Relaxed structures: amorphous Zn56Sn24W20 oxide

A learned potential made each cell by melting and quenching, and DFT then relaxed it at 0 K.

A cell of the glass, with its volume free (O63Sn9W8Zn21), relaxed in r2SCAN+rVV10:
101
Lattice="10.8445 0 0 0 10.8445 0 0 0 10.8445" pbc="T T T"
O 4.152 0.779 0.108
W 6.71 4.475 0.18
O 5.073 3.769 0.321
Sn 9.863 3.388 0.395
O 6.663 6.242 0.48
O 7.797 2.954 0.552
O 2.177 8.802 0.726
Zn 6.072 8.027 0.983
Zn 8.949 7.965 0.959
W 10.336 0.328 1.074
O 0.314 1.926 1.249
O 2.664 5.544 1.181
Zn 3.68 10.033 1.169
O 8.583 0.534 1.342
Zn 4.712 2.09 1.287
O 10.392 7.035 1.82
Sn 1.575 7.16 1.795
O 7.607 8.829 2.009
O 4.647 8.582 2.101
O 9.891 4.182 2.24
O 6.547 4.277 2.233
Zn 3.924 4.826 2.403
O 0.049 10.293 2.491
O 2.986 0.339 2.623
O 5.982 1.21 2.711
Zn 7.338 10.663 2.751
O 8.293 6.132 3.021
O 4.342 3.043 3.053
W 9.982 5.604 3.363
O 1.017 5.913 3.413
O 2.15 8.364 3.419
W 6.36 3.255 3.719
Zn 1.637 10.34 3.714
O 4 6.135 3.798
Zn 7.963 7.913 3.754
Sn 4.291 0.975 3.96
O 7.981 2.568 3.957
Sn 4.283 8.144 4.002
O 8.29 9.978 4.525
O 9.84 7.308 4.621
O 4.997 10.056 4.626
O 6.25 7.752 4.776
O 6.289 4.562 4.861
Zn 0.96 7.702 4.885
O 9.966 4.673 5.021
O 5.439 2.096 5.222
Zn 3.008 5.26 5.162
O 0.382 9.708 5.233
O 2.793 0.709 5.338
O 9.897 1.228 5.347
Zn 9.052 2.95 5.575
O 1.869 3.801 5.627
O 3.403 8.345 5.827
Zn 6.551 9.444 5.769
W 9.655 10.378 5.776
Zn 5.991 6.189 5.915
O 1.556 6.445 6.196
Zn 2.571 2.282 6.445
Zn 9.073 7.01 6.37
Zn 3.593 10.113 6.403
Sn 0.526 4.805 6.743
O 4.334 5.596 6.703
O 6.871 0.088 6.941
O 8.903 8.884 6.871
O 7.584 3.071 6.969
O 7.551 6.043 6.988
Sn 6.043 1.862 7.185
Zn 3.162 7.027 7.238
O 10.066 3.375 7.426
O 9.942 0.082 7.625
O 6.089 8.645 7.722
O 4.265 2.654 7.821
O 10.014 5.935 7.799
O 1.746 1.695 8.064
Sn 8.336 4.602 8.075
O 4.348 10.775 8.073
Zn 10.718 1.739 8.325
Zn 4.722 4.568 8.255
O 1.738 4.803 8.405
O 0.509 8.602 8.39
O 3.244 8.188 8.755
Sn 9.469 9.29 8.81
W 6.01 10.01 8.832
O 6.484 4.372 9.123
O 6.211 1.232 9.16
Sn 3.275 1.36 9.276
O 7.802 10.175 9.493
W 1.83 8.726 9.645
O 3.855 5.627 9.651
O 2.122 10.505 9.688
Zn 10.33 6.238 9.781
O 9.061 7.698 9.929
O 9.719 1.759 10.013
O 8.747 4.793 10.085
W 2.3 4.863 10.139
Zn 7.82 1.292 10.191
O 2.696 3.122 10.347
O 1.314 6.912 10.313
O 5.457 9.235 10.346
O 10.526 9.959 10.557
O 0.425 4.636 10.69

A cell of the glass, with its volume free (O60Sn9W7Zn21), relaxed in r2SCAN+rVV10:
97
Lattice="10.9939 0 0 0 10.9939 0 0 0 10.9939" pbc="T T T"
Sn 4.099 6.718 0.018
O 2.001 7.274 0.142
O 0.393 4.879 0.289
O 7.69 9.339 0.375
O 10.76 9.869 0.592
Sn 7.307 5.507 0.828
Zn 3.41 9.845 0.953
O 3.166 5.308 1.072
Sn 9.356 8.417 1.061
O 4.487 8.266 1.21
O 4.966 0.015 1.258
O 1.102 1.493 1.339
W 1.264 5.794 1.432
Zn 6.111 9.329 1.536
W 7.986 2.101 1.61
O 8.309 3.874 1.639
O 8.155 6.954 1.857
O 0.015 7.06 2.007
O 5.798 5.567 2.119
Zn 0.112 10.911 2.131
O 9.326 1.144 2.195
O 3.464 2.732 2.533
Zn 4.194 4.533 2.623
Zn 4.537 1.2 2.713
O 6.569 1.822 2.661
O 2.435 9.775 2.735
O 1.404 4.587 2.823
O 9.634 9.291 2.86
Sn 1.494 2.479 3
O 2.524 6.944 3.015
Zn 6.601 6.987 3.342
O 6.374 8.992 3.439
O 10.554 3.048 3.626
Zn 10.26 7.745 3.826
O 0.637 0.642 3.861
W 2.459 8.432 3.909
Zn 8.099 9.754 3.896
Zn 10.312 4.651 4.546
O 4.544 0.575 4.561
O 8.264 0.58 4.608
O 4.091 4.971 4.572
O 9.411 6.268 4.617
Sn 10.015 1.461 4.698
O 0.906 8.372 4.845
Zn 6.415 1.221 4.915
O 2.078 2.593 5.016
O 3.875 8.412 5.032
Zn 5.339 9.737 4.978
O 6.721 6.403 5.156
O 6.667 3.062 5.46
O 8.582 8.804 5.534
Sn 2.492 4.439 5.555
O 0.811 5.345 5.59
Zn 3.227 1.246 5.879
Zn 5.481 5.138 5.852
O 9.339 3.062 5.956
Sn 8.332 6.949 6.205
O 6.444 10.718 6.294
O 10.163 0.423 6.443
Zn 0.548 7.043 6.446
Zn 8.306 10.352 6.645
W 7.765 3.35 6.863
O 1.791 0.379 6.974
O 2.301 7.261 7.117
O 4.076 9.724 7.24
O 8.18 5.091 7.303
O 5.132 6.803 7.274
O 9.96 7.177 7.326
O 3.182 4.276 7.369
O 4.28 1.869 7.481
O 5.917 4.184 7.604
W 3.824 7.998 7.598
Zn 5.299 0.245 7.761
W 0.306 10.963 7.832
O 7.785 2.011 8.024
O 7.444 7.546 8.26
O 0.722 9.254 8.417
O 9.224 10.221 8.436
Zn 9.337 8.243 8.741
W 4.074 3.323 8.766
Sn 6.446 5.774 8.786
O 0.241 1.097 9.176
Zn 8.069 0.464 9.329
O 6.223 10.593 9.326
O 3.834 8.017 9.383
O 2.648 2.748 9.638
O 4.505 5.117 9.574
Zn 6.724 8.754 9.743
O 5.296 2.5 9.827
O 7.603 4.759 10.06
O 10.202 7.696 10.35
Sn 0.978 8.84 10.399
O 6.119 6.941 10.517
O 2.311 10.359 10.503
Zn 1.695 1.314 10.57
Zn 5.581 0.859 10.69
O 7.632 1.469 10.965

A cell of the glass, with its volume free (O63Sn9W8Zn21), relaxed in r2SCAN+rVV10:
101
Lattice="10.9393 0 0 0 10.9393 0 0 0 10.9393" pbc="T T T"
Sn 8.919 9.467 0.013
O 3.749 5.566 0.217
O 10.476 8.196 0.174
O 8.526 0.489 0.267
Zn 5.957 7.863 0.285
O 3.61 2.771 0.494
O 6.38 1.881 0.642
W 2.624 4.253 0.557
Sn 7.69 4.804 0.56
O 7.558 6.876 0.609
O 0.715 4.904 0.736
O 4.215 8.424 1.116
O 8.783 3.074 1.306
O 0.746 2.323 1.395
Zn 0.046 6.676 1.392
O 6.213 10.483 1.663
Zn 5.177 2.877 1.788
O 9.233 5.536 1.865
Zn 8.01 1.498 2.029
Zn 10.415 3.953 2.041
O 6.322 4.446 2.019
O 8.674 9.264 2.045
O 1.822 7.237 2.061
O 0.692 10.56 2.073
O 2.739 4.317 2.414
Sn 8.262 7.207 2.59
W 3.307 7.953 2.626
O 6.392 8.058 2.647
W 0.679 1.252 2.792
Zn 10.364 9.46 3.094
O 10.245 7.497 3.169
W 6.711 9.824 3.31
O 7.591 0.541 3.6
O 10.032 1.294 3.593
O 4.635 2.136 3.585
O 2.761 9.358 3.597
O 0.477 3.557 3.807
O 4.022 6.807 3.788
O 2.143 1.476 3.886
Zn 6.703 4.787 3.851
Sn 3.119 3.399 4.128
O 5.225 9.993 4.262
Zn 3.862 0.406 4.373
O 7.813 6.274 4.369
O 7.864 8.959 4.566
O 7.087 3.003 4.724
O 4.947 4.491 4.804
Zn 8.595 1.621 5.038
Zn 10.477 7.515 5.046
O 0.151 9.503 4.962
O 2.231 4.93 5.111
Zn 2.027 9.026 5.508
W 0.167 4.086 5.558
Sn 3.861 5.946 5.748
W 5.64 2.716 5.838
O 9.561 3.262 5.763
O 10.734 5.829 5.935
O 3.722 2.708 6.022
Sn 7.49 7.5 6.015
O 5.848 0.975 6.138
O 2.9 10.767 6.052
O 5.599 6.79 6.349
O 3.19 7.734 6.403
O 8.77 0.329 6.495
O 9.391 8.121 6.636
Sn 10.233 10.002 6.812
O 1.068 3.367 6.897
O 6.608 9.034 7.137
O 6.191 3.477 7.323
O 7.976 6.019 7.336
Zn 7.058 10.898 7.318
O 0.635 0.563 7.394
O 1.01 8.995 7.425
Sn 4.84 8.246 7.58
Zn 9.746 6.363 7.713
W 2.39 0.025 7.802
Zn 2.801 3.405 7.839
O 3.633 5.261 7.769
O 3.78 9.757 8.298
O 3.053 1.54 8.367
Zn 7.41 4.583 8.447
Zn 2.172 6.052 8.832
O 0.219 6.417 8.888
O 6.729 0.771 9.036
O 9.919 9.825 9.101
Zn 4.846 5.576 9.438
O 5.063 7.508 9.401
Sn 0.6 8.453 9.374
Zn 0.23 0.693 9.521
O 10.597 2.384 9.537
O 2.002 4.153 9.624
O 1.657 10.343 9.631
Zn 10.881 4.302 9.823
O 8.883 4.396 9.833
O 2.324 7.671 9.885
O 6.293 4.562 10.029
Zn 3.488 9.155 10.283
Zn 8.98 2.287 10.432
O 7.003 9.389 10.398
O 4.542 10.81 10.579
W 6.248 0.275 10.701

A cell of the glass, with its volume free (O60Sn9W7Zn21), relaxed in r2SCAN+rVV10:
97
Lattice="10.7207 0 0 0 10.7207 0 0 0 10.7207" pbc="T T T"
Zn 4.82 1.382 0.069
O 9.855 7.256 0.523
O 4.405 10.151 0.576
O 3.833 2.879 0.767
O 7.126 9.611 0.787
O 8.743 1.537 0.913
O 9.342 4.438 1.046
Zn 2.606 10 0.963
W 5.457 5.796 1.186
Sn 10.584 0.645 1.342
O 3.828 6.846 1.304
Zn 1.95 2.966 1.424
Zn 8.303 8.198 1.358
O 1.679 4.975 1.498
O 6.714 6.973 1.527
O 0.784 9.394 1.522
O 6.38 4.225 1.609
O 5.96 1.525 1.759
Sn 10.581 5.835 1.802
O 1.874 0.925 1.851
Zn 5.655 10.27 2.125
Zn 7.679 1.318 2.594
Sn 4.826 2.987 2.562
O 0.092 2.695 2.663
Zn 8.03 4.554 2.667
O 4.436 5.001 2.734
O 1.104 7.216 2.743
Sn 2.877 6.309 3.082
O 10.001 0.243 3.247
O 9.003 8.37 3.184
O 2.959 2.744 3.406
O 9.459 5.656 3.37
O 4.344 0.08 3.515
Sn 0.173 8.933 3.518
O 8.311 2.775 3.724
Sn 2.47 0.806 3.841
O 6.803 0.014 3.976
O 4.11 7.447 4.201
W 10.108 2.385 4.311
O 1.906 9.642 4.251
O 5.601 2.487 4.385
O 6.996 5.333 4.353
Zn 7.89 9.26 4.515
O 2.228 5.36 4.661
Zn 1.908 3.517 4.921
Zn 8.602 6.507 4.854
O 1.01 1.594 4.979
Zn 5.701 6.611 5.033
Zn 6.983 3.604 5.138
W 5.344 0.654 5.219
O 10.477 3.855 5.158
O 0.209 7.685 5.274
Zn 3.419 8.841 5.299
O 3.637 1.088 5.633
O 7.212 7.814 5.609
O 9.471 9.724 5.681
O 9.111 1.566 5.891
O 5.13 9.678 5.968
Zn 3.13 5.642 6.302
O 6.356 1.33 6.6
O 2.776 3.566 6.689
O 9.374 6.022 6.686
O 4.849 6.095 6.755
W 9.315 0.152 7.04
O 7.621 3.836 6.975
W 0.742 7.501 6.972
O 2.3 8.474 6.985
Zn 6.504 8.802 7.152
O 1.383 5.898 7.27
O 0.249 0.187 7.663
O 7.931 9.96 7.886
W 8.554 5.107 7.982
Sn 6.91 2.268 8.323
W 3.367 3.203 8.329
O 5.149 3.327 8.313
O 10.416 8.141 8.311
Zn 5.535 6.425 8.457
O 8.815 1.552 8.651
O 7.512 6.374 8.673
O 5.13 8.417 8.654
O 2.913 1.569 8.83
Zn 3.174 8.657 8.868
O 9.981 4.551 8.954
Zn 1.128 0.843 9.218
O 2.642 4.406 9.385
O 6.204 0.833 9.546
O 7.617 3.73 9.527
O 1.925 7.351 9.776
O 1.906 9.885 9.794
Zn 5.774 9.424 10.115
Zn 8.058 0.143 10.181
O 5.169 5.615 10.16
Sn 9.348 3.069 10.336
Sn 0.361 8.551 10.275
O 9.891 10.186 10.444
O 0.449 2.108 10.586
Zn 2.572 5.84 10.658

A cell of the glass, with its volume free (O63Sn9W8Zn21), relaxed in r2SCAN+rVV10:
101
Lattice="11.023 0 0 0 11.023 0 0 0 11.023" pbc="T T T"
O 7.473 9.033 0.115
Zn 9.587 4.737 0.217
O 1.61 10.403 0.213
O 3.136 5.772 0.338
O 6 6.902 0.418
O 3.892 0.28 0.458
Zn 6.206 10.718 0.553
Sn 4.983 5.189 0.811
O 10.058 10.262 0.816
O 8.121 0.929 0.99
Zn 2.108 1.188 1.132
O 4.361 3.255 1.103
O 3.466 8.487 1.225
Zn 7.7 7.473 1.433
O 0.284 1.621 1.525
O 9.224 6.15 1.533
O 0.748 7.263 1.605
W 9.838 0.673 1.826
Zn 7.513 2.985 1.883
Zn 2.56 6.642 1.982
O 6.495 4.636 2.09
O 5.707 10.071 2.344
Zn 5.093 8.161 2.486
O 4.453 6.193 2.616
W 10.397 7.025 2.726
O 9.194 8.396 2.743
O 0.12 4.966 2.833
O 3.042 1.224 2.853
O 9.06 2.322 2.896
Sn 4.31 2.724 3.018
O 6.216 1.924 3.091
Zn 4.002 10.678 3.138
O 2.616 3.945 3.22
O 6.768 7.401 3.218
O 9.949 0.043 3.543
Zn 6.663 0.147 3.682
Sn 6.021 5.589 3.841
O 0.502 8.553 3.879
O 3.608 8.956 3.935
O 2.167 6.665 3.971
W 1.056 4.089 4.089
O 0.737 2.322 4.164
Zn 7.975 8.501 4.398
O 10.122 6.546 4.489
O 4.97 3.813 4.562
O 7.558 4.549 4.681
Sn 9.781 2.03 4.76
W 2.13 8.352 4.806
O 4.815 0.431 4.918
Zn 6.647 2.81 4.962
Zn 10.595 9.882 5.026
O 7.437 10.202 5.087
O 10.239 3.928 5.316
Zn 3.281 5.728 5.525
O 5.048 6.335 5.495
O 1.605 9.974 5.627
O 8.03 1.764 5.739
O 1.713 4.689 5.729
Sn 8.967 5.473 5.718
O 7.746 7.109 5.736
O 10.397 0.716 6.175
O 2.483 7.536 6.4
O 5.073 8.988 6.55
O 9.487 9.273 6.494
W 4.892 10.773 6.582
Sn 8.401 10.976 6.793
Zn 1.296 0.312 6.931
Sn 6.145 7.201 6.934
O 3.408 0.3 7.379
O 6.324 0.434 7.381
Zn 0.621 5.082 7.414
O 9.928 5.962 7.363
O 6.893 5.292 7.558
Zn 9.475 7.828 7.828
O 0.585 3.134 7.992
O 7.411 8.16 8.254
Zn 2.992 7.263 8.357
O 7.923 2.996 8.466
O 2.006 5.683 8.531
O 4.941 7.08 8.564
O 8.537 0.016 8.84
O 0.906 0.593 8.767
W 7.268 4.55 9.17
O 10.382 8.535 9.356
O 2.52 8.855 9.38
Zn 0.656 9.833 9.544
W 0.629 2.333 9.557
Sn 6.221 8.051 9.846
O 8.322 5.795 9.875
Sn 8.036 1.622 10.001
O 5.648 4.422 9.975
O 4.994 9.587 10.095
O 10.07 1.738 10.209
Zn 9.064 9.561 10.213
O 6.118 1.217 10.321
Zn 1.789 5.099 10.292
O 2.307 2.308 10.381
O 0.217 4.033 10.521
Zn 4.418 2.023 10.617
W 3.25 9.631 10.892
O 8.047 3.468 10.985

A cell of the glass, with its volume free (O60Sn9W7Zn21), relaxed in r2SCAN+rVV10:
97
Lattice="10.7859 0 0 0 10.7859 0 0 0 10.7859" pbc="T T T"
Sn 1.358 2.307 0.033
O 7.944 3.627 0.018
O 3.342 1.336 0.176
O 8.494 6.612 0.185
O 1.428 6.754 0.196
O 3.902 8.626 0.282
O 3.823 5.525 0.382
O 10.361 3.037 0.663
Sn 4.558 10.398 0.775
Sn 9.372 4.79 0.928
Zn 2.089 8.535 0.944
Zn 6.958 2.072 1.178
W 7.471 7.863 1.155
O 6.648 9.526 1.181
O 0.92 0.74 1.375
O 5.687 3.6 1.428
O 2.202 3.531 1.473
Zn 3.978 2.699 1.575
O 0.267 9.122 1.58
Sn 2.395 5.538 1.742
O 6.185 6.776 1.742
O 5.442 0.977 1.94
O 0.017 5.667 2.085
O 8.662 7.974 2.494
O 3.558 10.078 2.529
O 8.043 4.721 2.581
O 2.038 7.338 2.683
O 9.353 0.264 2.94
Sn 10.739 7.589 2.921
W 0.268 0.029 2.961
Sn 5.972 4.91 2.979
O 3.924 5.242 3.103
O 3.678 2.072 3.551
W 4.392 0.446 3.784
O 0.704 9.309 4.002
O 0.919 1.284 4.118
Zn 8.857 5.398 4.219
O 4.893 8.395 4.251
Zn 2.738 8.498 4.275
O 6.921 6.296 4.363
O 5.999 0.363 4.488
Zn 3.454 3.891 4.452
O 10.181 6.713 4.612
O 5.497 3.838 4.656
Zn 0.195 2.912 4.901
O 1.662 4.258 5.143
O 3.302 10.483 5.054
O 9.338 3.815 5.199
W 6.235 7.765 5.188
O 7.459 8.994 5.478
Zn 0.939 6.105 5.57
O 2.418 7.244 5.624
Zn 2.128 0.93 5.931
Zn 7.388 0.086 5.994
O 9.084 1.029 6.171
O 3.516 2.443 6.302
Sn 8.223 2.817 6.508
O 6.505 1.788 6.704
O 0.856 2.189 6.703
Sn 5.275 3.404 6.729
O 5.582 7.227 6.777
O 7.009 4.421 6.94
Zn 3.601 6.851 7.014
O 3.823 4.841 7.123
O 0.848 10.195 7.083
Sn 2.074 3.698 7.171
O 0.748 5.293 7.516
Zn 10.392 1.008 7.617
O 8.658 6.582 7.798
O 3.349 8.71 7.844
Zn 6.843 6.117 7.948
Zn 9.548 4.933 8.048
O 7.645 10.297 8.095
O 2.992 0.618 8.217
O 9.286 3.058 8.172
W 2.118 9.855 8.318
O 0.327 7.884 8.671
O 2.786 6.381 8.814
O 5.163 3.175 8.899
Zn 4.321 1.551 9.213
O 2.149 3.454 9.246
W 1.031 6.366 9.237
Zn 9.05 7.693 9.231
Zn 3.829 4.675 9.395
O 5.664 5.817 9.374
O 0.065 1.106 9.579
W 7.282 10.117 9.784
O 5.483 10.746 9.775
O 10.43 5.256 9.87
O 6.798 8.264 9.929
Zn 9.191 2.292 9.969
O 1.638 9.666 10.053
Zn 6.252 4.266 10.288
Zn 4.759 7.096 10.437
O 8.98 9.29 10.383
O 7.865 0.901 10.638
Zn 10.623 10.276 10.731
